Relaxed structures from a DFT study of Mg at the (11-21)[1-100] symmetric tilt grain boundary in hcp Ru

They can include metastable forms and reference structures, such as a clean host or a free molecule. Learned potentials proposed many of the starting structures, and made any amorphous part.

A periodic cell (MgRu159), relaxed in r2SCAN with the first 28 atoms held:
160
Lattice="9.3673 0 0 -4.6836 8.9433 0 0 0 25.8807" pbc="T T T"
Ru 2.342 2.517 0
Ru 7.025 2.517 0
Ru 0 6.989 0
Ru 4.684 6.989 0
Ru 1.033 0.376 0.723
Ru 5.717 0.376 0.723
Ru -1.309 4.848 0.723
Ru 3.375 4.848 0.723
Ru 0.158 2.822 1.337
Ru 4.842 2.822 1.337
Ru -2.184 7.294 1.337
Ru 2.5 7.294 1.337
Ru 3.35 0.806 1.944
Ru 8.034 0.806 1.944
Ru 1.008 5.278 1.944
Ru 5.692 5.278 1.944
Ru 1.333 0.806 23.937
Ru 6.017 0.806 23.937
Ru -1.008 5.278 23.937
Ru 3.675 5.278 23.937
Ru -0.158 2.822 24.543
Ru 4.526 2.822 24.543
Ru -2.5 7.294 24.543
Ru 2.184 7.294 24.543
Ru 3.65 0.376 25.157
Ru 8.334 0.376 25.157
Ru 1.309 4.848 25.157
Ru 5.992 4.848 25.157
Ru 2.499 3.23 2.606
Ru 7.182 3.23 2.605
Ru 0.158 7.703 2.608
Ru 4.841 7.703 2.607
Ru 0.973 1.204 3.249
Ru 5.657 1.206 3.247
Ru -1.368 5.677 3.247
Ru 3.314 5.678 3.247
Ru 0.192 3.66 3.885
Ru 4.874 3.661 3.885
Ru -2.151 8.133 3.885
Ru 2.533 8.131 3.886
Ru 3.311 1.63 4.537
Ru 7.996 1.632 4.536
Ru 0.969 6.102 4.538
Ru 5.654 6.103 4.539
Ru 2.53 4.074 5.187
Ru 7.215 4.075 5.188
Ru 0.19 8.546 5.187
Ru 4.872 8.548 5.185
Ru 0.973 2.046 5.83
Ru 5.66 2.043 5.831
Ru -1.369 6.519 5.831
Ru 3.317 6.519 5.83
Ru 2.53 0.016 6.481
Ru 7.212 0.016 6.463
Ru 0.189 4.481 6.471
Ru 4.871 4.484 6.466
Ru 3.322 2.457 7.104
Ru 8.002 2.454 7.107
Ru 0.977 6.915 7.105
Ru 5.657 6.926 7.101
Ru 4.877 0.423 7.747
Ru 2.534 4.898 7.75
Ru 0.191 0.426 7.752
Ru -2.147 4.887 7.751
Ru 0.98 2.858 8.413
Ru 5.656 2.874 8.394
Ru -1.368 7.332 8.398
Ru 3.311 7.334 8.407
Ru 2.538 0.83 9.021
Ru 0.194 5.313 9.042
Ru 4.884 5.327 9.046
Ru 7.21 0.834 9.072
Ru -1.348 3.291 9.695
Ru 3.336 3.326 9.691
Ru -3.697 7.772 9.683
Ru 0.978 7.754 9.688
Ru 0.153 1.247 10.317
Ru 4.872 1.248 10.301
Ru -2.188 5.728 10.33
Ru 2.512 5.717 10.352
Ru 0.978 3.731 10.951
Ru 5.685 3.674 10.981
Ru -1.342 8.12 11.018
Ru 3.341 8.149 11.005
Ru 7.185 1.676 11.593
Ru 0.158 6.146 11.598
Ru 4.866 6.175 11.578
Mg 2.465 1.697 11.654
Ru -1.28 4.114 12.242
Ru -3.65 8.555 12.232
Ru 1.034 8.584 12.213
Ru 3.482 4.19 12.273
Ru 4.698 1.951 12.937
Ru -0.111 1.945 13.013
Ru -2.346 6.425 12.951
Ru 2.273 6.443 12.984
Ru 1.309 4.043 13.614
Ru 5.978 4.085 13.647
Ru 3.637 8.537 13.677
Ru -1.053 8.558 13.663
Ru 2.155 1.602 14.305
Ru 6.865 1.625 14.264
Ru -0.146 6.09 14.267
Ru 4.506 6.077 14.265
Ru -1.001 3.646 14.907
Ru 3.666 3.627 14.884
Ru -3.365 8.104 14.888
Ru 1.323 8.118 14.9
Ru 2.169 5.684 15.537
Ru -0.177 1.214 15.561
Ru 4.505 1.219 15.555
Ru -2.516 5.69 15.551
Ru 6.046 3.243 16.181
Ru 1.355 3.254 16.19
Ru -0.982 7.714 16.186
Ru 3.698 7.709 16.19
Ru 2.144 0.796 16.824
Ru 6.824 0.8 16.837
Ru -0.197 5.267 16.833
Ru 4.487 5.261 16.823
Ru -0.978 2.829 17.486
Ru 3.709 2.829 17.485
Ru -3.32 7.3 17.483
Ru 1.367 7.299 17.478
Ru -0.196 0.385 18.135
Ru 4.49 0.385 18.129
Ru -2.536 4.861 18.129
Ru 2.15 4.858 18.133
Ru 1.365 2.42 18.773
Ru 6.047 2.423 18.775
Ru -0.978 6.894 18.774
Ru 3.706 6.891 18.775
Ru -0.189 4.456 19.412
Ru 4.495 4.455 19.41
Ru -2.531 8.927 19.413
Ru 2.152 8.926 19.411
Ru 3.706 2.02 20.048
Ru -3.319 6.492 20.047
Ru 1.365 6.493 20.049
Ru -0.976 2.022 20.051
Ru 2.152 4.053 20.693
Ru 6.836 4.053 20.693
Ru -0.191 8.525 20.693
Ru 4.493 8.524 20.692
Ru 1.37 1.613 21.343
Ru 6.055 1.613 21.343
Ru -0.971 6.085 21.343
Ru 3.713 6.085 21.343
Ru -0.192 3.646 21.995
Ru 4.492 3.645 21.995
Ru -2.534 8.117 21.995
Ru 2.15 8.117 21.996
Ru 3.709 1.195 22.633
Ru 8.392 1.194 22.633
Ru 1.367 5.666 22.633
Ru 6.05 5.666 22.633
Ru 2.184 3.223 23.273
Ru 6.868 3.223 23.274
Ru -0.158 7.694 23.274
Ru 4.526 7.694 23.274

A periodic cell (MgRu159), relaxed in r2SCAN with the first 28 atoms held:
160
Lattice="9.3673 0 0 -4.6836 8.9433 0 0 0 25.8807" pbc="T T T"
Ru 2.342 2.517 0
Ru 7.025 2.517 0
Ru 0 6.989 0
Ru 4.684 6.989 0
Ru 1.033 0.376 0.723
Ru 5.717 0.376 0.723
Ru -1.309 4.848 0.723
Ru 3.375 4.848 0.723
Ru 0.158 2.822 1.337
Ru 4.842 2.822 1.337
Ru -2.184 7.294 1.337
Ru 2.5 7.294 1.337
Ru 3.35 0.806 1.944
Ru 8.034 0.806 1.944
Ru 1.008 5.278 1.944
Ru 5.692 5.278 1.944
Ru 1.333 0.806 23.937
Ru 6.017 0.806 23.937
Ru -1.008 5.278 23.937
Ru 3.675 5.278 23.937
Ru -0.158 2.822 24.543
Ru 4.526 2.822 24.543
Ru -2.5 7.294 24.543
Ru 2.184 7.294 24.543
Ru 3.65 0.376 25.157
Ru 8.334 0.376 25.157
Ru 1.309 4.848 25.157
Ru 5.992 4.848 25.157
Ru 2.495 3.222 2.606
Ru 7.178 3.223 2.607
Ru 0.153 7.694 2.607
Ru 4.836 7.695 2.606
Ru 0.97 1.194 3.249
Ru -1.372 5.664 3.248
Ru 3.312 5.664 3.247
Ru 5.653 1.194 3.25
Ru 0.184 3.644 3.887
Ru 4.869 3.647 3.884
Ru -2.157 8.117 3.884
Ru 2.526 8.117 3.885
Ru 3.305 1.611 4.539
Ru 7.989 1.612 4.536
Ru 0.963 6.083 4.537
Ru 5.648 6.084 4.538
Ru 7.208 4.049 5.187
Ru 2.522 4.052 5.186
Ru 0.181 8.521 5.187
Ru 4.863 8.523 5.188
Ru 0.966 2.019 5.829
Ru 5.647 2.017 5.83
Ru -1.377 6.49 5.832
Ru 3.306 6.49 5.832
Ru 0.178 4.456 6.466
Ru 4.859 4.452 6.468
Ru -2.167 8.929 6.468
Ru 2.519 8.93 6.469
Ru 3.306 2.421 7.102
Ru 7.988 2.422 7.123
Ru 0.963 6.887 7.108
Ru 5.648 6.888 7.103
Ru 0.182 0.385 7.745
Ru 4.86 0.376 7.75
Ru -2.165 4.863 7.752
Ru 2.521 4.858 7.755
Ru 0.959 2.827 8.398
Ru 5.643 2.824 8.395
Ru -1.382 7.301 8.401
Ru 3.302 7.292 8.401
Ru 4.867 5.269 9.044
Ru 2.523 0.791 9.058
Ru 7.204 0.787 9.052
Ru 0.177 5.259 9.057
Ru -1.378 3.23 9.664
Ru 3.319 3.237 9.718
Ru -3.724 7.721 9.686
Ru 0.966 7.713 9.681
Ru 0.152 1.219 10.325
Ru 4.84 1.2 10.316
Ru -2.199 5.71 10.334
Ru 2.49 5.69 10.333
Ru 1.015 3.627 10.96
Ru 5.648 3.602 10.954
Ru -1.353 8.09 11.016
Ru 3.348 8.1 10.995
Ru 2.485 1.608 11.633
Ru 0.186 6.124 11.566
Ru 4.859 6.063 11.595
Ru 7.189 1.584 11.659
Ru 3.366 4.075 12.226
Ru -3.679 8.546 12.201
Ru 1.024 8.545 12.216
Mg -1.249 4.086 12.294
Ru 0.064 1.912 12.901
Ru 4.706 1.939 12.908
Ru 2.326 6.422 12.961
Ru -2.385 6.472 12.972
Ru 5.917 4.113 13.609
Ru 1.333 4.099 13.684
Ru -1.021 8.589 13.671
Ru 3.627 8.585 13.654
Ru 2.198 1.672 14.31
Ru 6.884 1.708 14.292
Ru -0.144 6.134 14.256
Ru 4.541 6.165 14.278
Ru -0.985 3.688 14.937
Ru 3.687 3.694 14.882
Ru -3.341 8.154 14.893
Ru 1.336 8.163 14.888
Ru -0.148 1.256 15.545
Ru -2.498 5.728 15.535
Ru 4.54 1.263 15.553
Ru 2.179 5.739 15.558
Ru 1.37 3.289 16.198
Ru 6.056 3.294 16.191
Ru -0.968 7.765 16.184
Ru 3.715 7.766 16.191
Ru 2.159 0.835 16.834
Ru 6.842 0.839 16.828
Ru -0.18 5.323 16.837
Ru 4.499 5.308 16.823
Ru -0.961 2.871 17.473
Ru 3.724 2.869 17.486
Ru -3.304 7.332 17.475
Ru 1.379 7.337 17.482
Ru -0.18 0.422 18.131
Ru 4.502 0.422 18.131
Ru -2.526 4.894 18.132
Ru 2.162 4.893 18.135
Ru 1.378 2.452 18.779
Ru 6.06 2.452 18.773
Ru -0.968 6.925 18.778
Ru 3.719 6.925 18.777
Ru 2.163 0.009 19.413
Ru 6.847 0.013 19.413
Ru -0.18 4.482 19.414
Ru 4.506 4.484 19.414
Ru 3.716 2.045 20.048
Ru -3.31 6.517 20.048
Ru 1.373 6.519 20.049
Ru -0.967 2.045 20.051
Ru 2.159 4.076 20.694
Ru 6.843 4.074 20.691
Ru -0.182 8.547 20.694
Ru 4.501 8.546 20.692
Ru 1.377 1.631 21.341
Ru 6.061 1.632 21.342
Ru -0.965 6.103 21.343
Ru 3.718 6.103 21.343
Ru -0.187 3.659 21.996
Ru 4.496 3.658 21.995
Ru -2.53 8.131 21.995
Ru 2.154 8.132 21.995
Ru 3.713 1.206 22.634
Ru 8.397 1.205 22.633
Ru 1.372 5.677 22.634
Ru 6.055 5.677 22.633
Ru 2.185 3.229 23.275
Ru 6.869 3.23 23.274
Ru -0.157 7.701 23.275
Ru 4.527 7.7 23.275

A periodic cell (MgRu159), relaxed in r2SCAN with the first 28 atoms held:
160
Lattice="9.3673 0 0 -4.6836 8.9433 0 0 0 25.8807" pbc="T T T"
Ru 2.342 2.517 0
Ru 7.025 2.517 0
Ru 0 6.989 0
Ru 4.684 6.989 0
Ru 1.033 0.376 0.723
Ru 5.717 0.376 0.723
Ru -1.309 4.848 0.723
Ru 3.375 4.848 0.723
Ru 0.158 2.822 1.337
Ru 4.842 2.822 1.337
Ru -2.184 7.294 1.337
Ru 2.5 7.294 1.337
Ru 3.35 0.806 1.944
Ru 8.034 0.806 1.944
Ru 1.008 5.278 1.944
Ru 5.692 5.278 1.944
Ru 1.333 0.806 23.937
Ru 6.017 0.806 23.937
Ru -1.008 5.278 23.937
Ru 3.675 5.278 23.937
Ru -0.158 2.822 24.543
Ru 4.526 2.822 24.543
Ru -2.5 7.294 24.543
Ru 2.184 7.294 24.543
Ru 3.65 0.376 25.157
Ru 8.334 0.376 25.157
Ru 1.309 4.848 25.157
Ru 5.992 4.848 25.157
Ru 2.5 3.227 2.606
Ru 7.182 3.227 2.606
Ru 0.158 7.699 2.606
Ru 4.841 7.698 2.606
Ru 0.975 1.2 3.247
Ru 5.658 1.199 3.247
Ru -1.367 5.671 3.247
Ru 3.316 5.671 3.247
Ru 0.193 3.652 3.884
Ru 4.877 3.653 3.885
Ru -2.148 8.125 3.888
Ru 2.536 8.126 3.886
Ru 3.316 1.623 4.537
Ru 8 1.621 4.539
Ru 0.973 6.094 4.536
Ru 5.658 6.093 4.538
Ru 2.534 4.064 5.187
Ru 7.219 4.064 5.188
Ru 0.193 8.535 5.188
Ru 4.877 8.535 5.185
Ru 0.978 2.03 5.828
Ru 5.663 2.033 5.831
Ru -1.363 6.503 5.832
Ru 3.322 6.505 5.832
Ru 7.218 0.001 6.468
Ru 0.192 4.471 6.467
Ru 4.876 4.47 6.468
Ru -2.148 8.941 6.465
Ru 3.325 2.432 7.104
Ru 8.007 2.437 7.105
Ru 0.984 6.91 7.103
Ru 5.666 6.909 7.105
Ru 4.885 0.406 7.747
Ru 2.54 4.876 7.744
Ru 0.204 0.409 7.761
Ru -2.143 4.873 7.756
Ru 5.667 2.845 8.403
Ru 0.984 2.856 8.393
Ru -1.359 7.313 8.399
Ru 3.324 7.316 8.395
Ru 7.234 0.816 9.05
Ru 0.199 5.296 9.049
Ru 2.548 0.811 9.052
Ru 4.891 5.285 9.052
Ru -1.353 3.262 9.708
Ru 3.33 3.272 9.681
Ru -3.692 7.733 9.697
Ru 0.992 7.738 9.695
Ru 0.183 1.234 10.29
Ru -2.167 5.709 10.329
Ru 2.512 5.721 10.322
Ru 4.859 1.238 10.35
Ru 1.036 3.68 10.972
Ru 5.707 3.666 10.998
Ru -1.314 8.114 10.983
Ru 3.366 8.147 10.987
Ru 2.557 1.624 11.563
Ru 7.173 1.629 11.604
Ru 0.205 6.095 11.617
Ru 4.841 6.11 11.602
Ru -1.319 4.129 12.213
Ru 3.369 4.088 12.206
Ru -3.622 8.569 12.261
Ru 1.059 8.557 12.254
Mg -0.001 1.979 12.941
Ru 4.682 1.965 12.94
Ru 2.39 6.435 12.914
Ru -2.388 6.435 12.961
Ru -1.063 8.559 13.626
Ru 3.616 8.57 13.618
Ru 1.314 4.133 13.666
Ru 5.993 4.091 13.673
Ru 2.191 1.631 14.275
Ru 6.807 1.626 14.317
Ru -0.21 6.098 14.267
Ru 4.521 6.113 14.281
Ru -1.039 3.682 14.908
Ru 3.656 3.668 14.883
Ru -3.369 8.15 14.894
Ru 1.312 8.116 14.898
Ru 4.506 1.239 15.53
Ru -0.186 1.236 15.591
Ru -2.513 5.722 15.558
Ru 2.166 5.71 15.552
Ru 1.35 3.265 16.172
Ru 6.035 3.275 16.2
Ru -0.995 7.741 16.187
Ru 3.69 7.735 16.184
Ru 2.13 0.818 16.83
Ru 6.816 0.812 16.828
Ru -0.202 5.297 16.832
Ru 4.473 5.286 16.828
Ru 3.698 2.846 17.477
Ru -0.987 2.857 17.487
Ru -3.326 7.318 17.485
Ru 1.356 7.314 17.481
Ru -0.206 0.409 18.119
Ru 4.481 0.407 18.134
Ru -2.542 4.877 18.137
Ru 2.142 4.874 18.124
Ru 1.359 2.439 18.775
Ru 6.041 2.434 18.776
Ru -0.986 6.912 18.777
Ru 3.699 6.911 18.776
Ru 2.147 0 19.411
Ru -0.194 4.471 19.414
Ru 4.489 4.469 19.412
Ru 2.146 8.941 19.415
Ru 3.701 2.034 20.049
Ru -3.325 6.507 20.048
Ru 1.361 6.504 20.047
Ru -0.981 2.032 20.052
Ru 2.146 4.065 20.692
Ru 6.831 4.066 20.694
Ru -0.195 8.536 20.693
Ru 4.488 8.536 20.696
Ru 1.366 1.622 21.341
Ru 6.05 1.624 21.343
Ru -0.975 6.095 21.344
Ru 3.708 6.093 21.342
Ru -0.195 3.652 21.995
Ru 4.489 3.652 21.995
Ru -2.537 8.126 21.994
Ru 2.146 8.124 21.992
Ru 3.707 1.2 22.634
Ru 8.39 1.201 22.634
Ru 1.365 5.672 22.634
Ru 6.05 5.672 22.634
Ru 2.182 3.227 23.274
Ru 6.865 3.227 23.274
Ru -0.16 7.698 23.274
Ru 4.524 7.698 23.274

A periodic cell (MgRu159), relaxed in r2SCAN with the first 28 atoms held:
160
Lattice="9.3673 0 0 -4.6836 8.9433 0 0 0 25.8807" pbc="T T T"
Ru 2.342 2.517 0
Ru 7.025 2.517 0
Ru 0 6.989 0
Ru 4.684 6.989 0
Ru 1.033 0.376 0.723
Ru 5.717 0.376 0.723
Ru -1.309 4.848 0.723
Ru 3.375 4.848 0.723
Ru 0.158 2.822 1.337
Ru 4.842 2.822 1.337
Ru -2.184 7.294 1.337
Ru 2.5 7.294 1.337
Ru 3.35 0.806 1.944
Ru 8.034 0.806 1.944
Ru 1.008 5.278 1.944
Ru 5.692 5.278 1.944
Ru 1.333 0.806 23.937
Ru 6.017 0.806 23.937
Ru -1.008 5.278 23.937
Ru 3.675 5.278 23.937
Ru -0.158 2.822 24.543
Ru 4.526 2.822 24.543
Ru -2.5 7.294 24.543
Ru 2.184 7.294 24.543
Ru 3.65 0.376 25.157
Ru 8.334 0.376 25.157
Ru 1.309 4.848 25.157
Ru 5.992 4.848 25.157
Ru 2.497 3.233 2.607
Ru 7.181 3.234 2.604
Ru 0.156 7.707 2.605
Ru 4.839 7.705 2.606
Ru 0.969 1.211 3.248
Ru 5.654 1.209 3.248
Ru -1.371 5.683 3.248
Ru 3.311 5.681 3.248
Ru 0.189 3.665 3.883
Ru 4.871 3.667 3.883
Ru -2.154 8.139 3.887
Ru 2.531 8.138 3.887
Ru 3.309 1.641 4.536
Ru 7.991 1.639 4.537
Ru 0.967 6.11 4.535
Ru 5.649 6.111 4.536
Ru 2.528 4.086 5.189
Ru 7.209 4.083 5.188
Ru 0.184 8.558 5.185
Ru 4.869 8.556 5.184
Ru 0.968 2.057 5.84
Ru 5.654 2.057 5.826
Ru -1.373 6.528 5.831
Ru 3.31 6.524 5.838
Ru 2.525 0.029 6.465
Ru 7.207 0.018 6.469
Ru 0.178 4.502 6.462
Ru 4.865 4.497 6.466
Ru 3.313 2.471 7.11
Ru 7.993 2.469 7.105
Ru 0.972 6.941 7.096
Ru 5.651 6.931 7.103
Ru 0.186 0.435 7.747
Ru -2.157 4.917 7.742
Ru 4.873 0.434 7.753
Ru 2.524 4.902 7.768
Ru 0.969 2.875 8.371
Ru 5.657 2.876 8.417
Ru -1.382 7.37 8.398
Ru 3.311 7.355 8.4
Ru 0.183 5.366 9.031
Ru 7.216 0.848 9.054
Ru 2.531 0.862 9.057
Ru 4.871 5.328 9.052
Ru -1.383 3.307 9.66
Ru 3.338 3.301 9.687
Ru -3.697 7.783 9.674
Ru 0.973 7.768 9.696
Ru 0.155 1.239 10.34
Ru 4.845 1.274 10.338
Ru -2.183 5.752 10.335
Ru 2.518 5.786 10.322
Mg 1.016 3.709 11.009
Ru 5.699 3.703 10.988
Ru -1.346 8.192 10.99
Ru 3.344 8.173 11.006
Ru 2.527 1.656 11.615
Ru 7.221 1.694 11.572
Ru 0.109 6.219 11.59
Ru 4.862 6.188 11.573
Ru -3.642 8.612 12.233
Ru 1.073 8.626 12.24
Ru -1.277 4.122 12.256
Ru 3.541 4.171 12.326
Ru -0.054 1.926 13
Ru 4.643 1.942 12.989
Ru -2.377 6.437 12.96
Ru 2.275 6.414 12.954
Ru 5.975 4.055 13.631
Ru 1.35 4.021 13.666
Ru -1.015 8.521 13.675
Ru 3.639 8.512 13.669
Ru -0.149 6.045 14.249
Ru 2.189 1.582 14.271
Ru 6.87 1.6 14.264
Ru 4.508 6.059 14.265
Ru -0.986 3.619 14.899
Ru 3.683 3.615 14.91
Ru -3.353 8.088 14.894
Ru 1.327 8.088 14.89
Ru -2.512 5.667 15.536
Ru 2.176 5.673 15.547
Ru -0.168 1.191 15.559
Ru 4.523 1.194 15.564
Ru 1.366 3.224 16.183
Ru 6.06 3.226 16.191
Ru -0.974 7.687 16.18
Ru 3.71 7.688 16.192
Ru 2.154 0.779 16.834
Ru 6.837 0.777 16.829
Ru 4.497 5.245 16.832
Ru -0.192 5.25 16.832
Ru -0.969 2.81 17.483
Ru 3.718 2.809 17.492
Ru -3.309 7.283 17.48
Ru 1.372 7.282 17.482
Ru -0.185 0.37 18.132
Ru 4.497 0.367 18.133
Ru -2.527 4.845 18.131
Ru 2.155 4.843 18.131
Ru 1.371 2.408 18.775
Ru 6.055 2.407 18.773
Ru -0.972 6.878 18.776
Ru 3.712 6.878 18.776
Ru -0.182 4.443 19.41
Ru 4.501 4.444 19.412
Ru -2.525 8.914 19.411
Ru 2.159 8.914 19.411
Ru -0.971 2.01 20.049
Ru 3.713 2.009 20.049
Ru -3.314 6.482 20.048
Ru 1.37 6.481 20.049
Ru 2.156 4.043 20.694
Ru 6.839 4.043 20.693
Ru -0.186 8.514 20.694
Ru 4.498 8.515 20.695
Ru 1.375 1.604 21.345
Ru 6.058 1.605 21.344
Ru -0.968 6.076 21.343
Ru 3.716 6.077 21.343
Ru -0.188 3.639 21.995
Ru 4.496 3.638 21.996
Ru -2.529 8.11 21.995
Ru 2.153 8.11 21.996
Ru 3.711 1.189 22.634
Ru 8.394 1.19 22.633
Ru 1.369 5.661 22.633
Ru 6.053 5.661 22.633
Ru 2.186 3.219 23.274
Ru 6.869 3.22 23.273
Ru -0.156 7.691 23.273
Ru 4.528 7.691 23.273

A periodic cell (MgRu159), relaxed in r2SCAN with the first 28 atoms held:
160
Lattice="9.3673 0 0 -4.6836 8.9433 0 0 0 25.8807" pbc="T T T"
Ru 2.342 2.517 0
Ru 7.025 2.517 0
Ru 0 6.989 0
Ru 4.684 6.989 0
Ru 1.033 0.376 0.723
Ru 5.717 0.376 0.723
Ru -1.309 4.848 0.723
Ru 3.375 4.848 0.723
Ru 0.158 2.822 1.337
Ru 4.842 2.822 1.337
Ru -2.184 7.294 1.337
Ru 2.5 7.294 1.337
Ru 3.35 0.806 1.944
Ru 8.034 0.806 1.944
Ru 1.008 5.278 1.944
Ru 5.692 5.278 1.944
Ru 1.333 0.806 23.937
Ru 6.017 0.806 23.937
Ru -1.008 5.278 23.937
Ru 3.675 5.278 23.937
Ru -0.158 2.822 24.543
Ru 4.526 2.822 24.543
Ru -2.5 7.294 24.543
Ru 2.184 7.294 24.543
Ru 3.65 0.376 25.157
Ru 8.334 0.376 25.157
Ru 1.309 4.848 25.157
Ru 5.992 4.848 25.157
Ru 2.498 3.23 2.607
Ru 7.182 3.229 2.605
Ru 0.156 7.699 2.606
Ru 4.84 7.701 2.606
Ru 0.972 1.202 3.245
Ru 5.657 1.204 3.245
Ru -1.369 5.675 3.248
Ru 3.315 5.674 3.248
Ru 0.189 3.655 3.883
Ru 4.873 3.658 3.883
Ru -2.151 8.129 3.885
Ru 2.532 8.132 3.883
Ru 3.311 1.625 4.537
Ru 7.992 1.63 4.538
Ru 0.969 6.101 4.534
Ru 5.652 6.101 4.535
Ru 2.529 4.071 5.186
Ru 7.214 4.068 5.19
Ru 0.186 8.545 5.184
Ru 4.872 8.543 5.198
Ru 0.974 2.044 5.83
Ru 5.658 2.043 5.829
Ru -1.369 6.504 5.834
Ru 3.313 6.516 5.831
Ru 2.528 0.011 6.467
Ru 7.209 0.013 6.466
Ru 0.182 4.485 6.46
Ru 4.869 4.473 6.467
Ru 8.001 2.438 7.117
Ru 3.316 2.45 7.1
Ru 0.974 6.917 7.106
Ru 5.658 6.916 7.104
Ru 0.184 0.407 7.729
Ru -2.155 4.89 7.743
Ru 2.539 4.902 7.746
Ru 4.875 0.407 7.762
Ru 0.978 2.901 8.376
Ru 5.651 2.862 8.398
Ru -1.368 7.322 8.397
Ru 3.315 7.33 8.407
Ru 2.558 0.821 9.029
Ru 7.2 0.826 9.04
Ru 4.866 5.294 9.048
Ru 0.198 5.284 9.062
Ru -1.375 3.324 9.68
Ru 3.301 3.278 9.694
Ru -3.7 7.709 9.701
Ru 0.981 7.75 9.696
Mg 0.175 1.261 10.349
Ru 4.829 1.254 10.331
Ru -2.184 5.725 10.334
Ru 2.511 5.725 10.33
Ru 1.028 3.729 11
Ru 5.682 3.685 10.985
Ru -1.347 8.143 10.982
Ru 3.332 8.099 11.015
Ru 2.537 1.635 11.615
Ru 7.111 1.691 11.63
Ru 4.855 6.149 11.609
Ru 0.148 6.153 11.607
Ru -1.296 4.116 12.214
Ru 3.388 4.108 12.227
Ru 1.054 8.573 12.237
Ru -3.611 8.571 12.275
Ru 4.729 1.96 12.899
Ru -2.33 6.418 12.945
Ru -0.111 1.951 13.01
Ru 2.323 6.421 12.954
Ru 1.292 4.067 13.644
Ru 5.994 4.091 13.665
Ru 3.63 8.537 13.668
Ru -1.042 8.571 13.653
Ru 2.129 1.616 14.271
Ru 6.867 1.632 14.291
Ru -0.162 6.104 14.281
Ru 4.514 6.097 14.285
Ru 3.665 3.635 14.874
Ru -1.014 3.655 14.906
Ru -3.354 8.111 14.896
Ru 1.323 8.123 14.896
Ru 2.18 5.692 15.539
Ru -0.16 1.228 15.554
Ru 4.504 1.228 15.558
Ru -2.503 5.698 15.56
Ru 1.363 3.257 16.192
Ru 6.04 3.253 16.187
Ru -0.981 7.727 16.19
Ru 3.701 7.726 16.195
Ru 2.146 0.801 16.825
Ru 6.819 0.803 16.836
Ru -0.194 5.279 16.836
Ru 4.485 5.273 16.828
Ru -0.975 2.834 17.482
Ru 3.708 2.838 17.485
Ru -3.319 7.306 17.485
Ru 1.37 7.304 17.481
Ru -0.195 0.393 18.137
Ru 4.491 0.394 18.127
Ru -2.534 4.866 18.132
Ru 2.152 4.864 18.133
Ru 1.364 2.427 18.774
Ru 6.049 2.429 18.777
Ru -0.977 6.9 18.777
Ru 3.707 6.898 18.776
Ru -0.188 4.461 19.413
Ru 4.496 4.461 19.413
Ru -2.531 8.933 19.413
Ru 2.154 8.932 19.411
Ru 3.708 2.025 20.047
Ru 1.365 6.498 20.049
Ru -0.977 2.026 20.051
Ru -3.317 6.497 20.051
Ru 2.152 4.058 20.693
Ru 6.836 4.058 20.694
Ru -0.19 8.53 20.694
Ru 4.493 8.528 20.694
Ru 1.371 1.617 21.343
Ru 6.055 1.616 21.343
Ru -0.97 6.088 21.343
Ru 3.713 6.088 21.344
Ru -0.192 3.648 21.996
Ru 4.492 3.648 21.995
Ru -2.533 8.12 21.995
Ru 2.15 8.119 21.996
Ru 3.709 1.197 22.634
Ru 8.393 1.196 22.634
Ru 1.367 5.668 22.634
Ru 6.051 5.669 22.634
Ru 2.184 3.224 23.274
Ru 6.867 3.224 23.274
Ru -0.158 7.696 23.274
Ru 4.525 7.696 23.274
